Relaxed surfaces of SiAsS (Pnna)

Miller indices refer to the conventional cell with roughly a = 4.7 Å, b = 9.6 Å, c = 11.1 Å. A slab's termination, or an adsorbate's site, needn't be the most stable one. Unless it was free, the lattice is the bulk crystal's, which may come from another functional.

A (001) slab (8 As, 8 S and 8 Si atoms), relaxed in r2SCAN+rVV10:
24
Lattice="4.7876 0 0 0 9.5946 0 0 0 22.4443" pbc="T T F"
As 2.043 0.902 6.807
S 4.48 3.392 6.785
S 2.701 6.203 6.785
As 0.351 8.692 6.807
Si 3.591 4.797 8.123
Si 0.908 2.394 8.249
Si 1.486 7.201 8.249
Si 3.591 0 8.381
S 4.485 1.4 9.721
As 2.038 3.892 9.688
As 0.356 5.702 9.688
S 2.696 8.195 9.721
S 2.091 1.4 12.724
S 0.302 8.195 12.724
As 4.432 3.892 12.756
As 2.749 5.702 12.756
Si 1.197 0 14.063
Si 3.301 2.394 14.195
Si 3.88 7.201 14.195
Si 1.197 4.797 14.321
As 4.437 0.902 15.637
As 2.745 8.692 15.637
S 2.086 3.392 15.659
S 0.308 6.203 15.659

A (001) slab (16 As, 16 S and 16 Si atoms), relaxed in r2SCAN+rVV10 with the first 24 atoms held:
48
Lattice="4.7876 0 0 0 9.5946 0 0 0 33.7186" pbc="T T F"
S 2.064 1.417 12.577
As 4.425 3.897 12.628
As 2.757 5.698 12.628
S 0.329 8.177 12.577
Si 1.197 0 13.904
Si 3.28 2.399 14.041
Si 3.901 7.196 14.041
Si 1.197 4.797 14.177
As 4.425 0.901 15.453
S 2.064 3.38 15.504
S 0.329 6.215 15.504
As 2.757 8.694 15.453
S 4.458 3.38 18.214
S 2.723 6.215 18.214
As 2.031 0.901 18.265
As 0.363 8.694 18.265
Si 3.591 4.797 19.541
Si 0.887 2.399 19.678
Si 1.507 7.196 19.678
Si 3.591 0 19.814
S 4.458 1.417 21.141
As 2.031 3.897 21.09
As 0.363 5.698 21.09
S 2.723 8.177 21.141
As 2.043 0.902 6.682
S 4.479 3.39 6.657
S 2.703 6.205 6.657
As 0.351 8.693 6.682
Si 3.591 4.797 7.993
Si 0.905 2.393 8.122
Si 1.489 7.202 8.122
Si 3.591 0 8.257
S 4.484 1.401 9.596
As 2.038 3.892 9.557
As 0.356 5.702 9.557
S 2.697 8.194 9.596
S 2.09 1.401 24.122
S 0.303 8.194 24.122
As 4.432 3.892 24.161
As 2.75 5.702 24.161
Si 1.197 0 25.462
Si 3.299 2.393 25.596
Si 3.882 7.202 25.596
Si 1.197 4.797 25.726
As 4.437 0.902 27.036
As 2.744 8.693 27.036
S 2.085 3.39 27.062
S 0.309 6.205 27.062
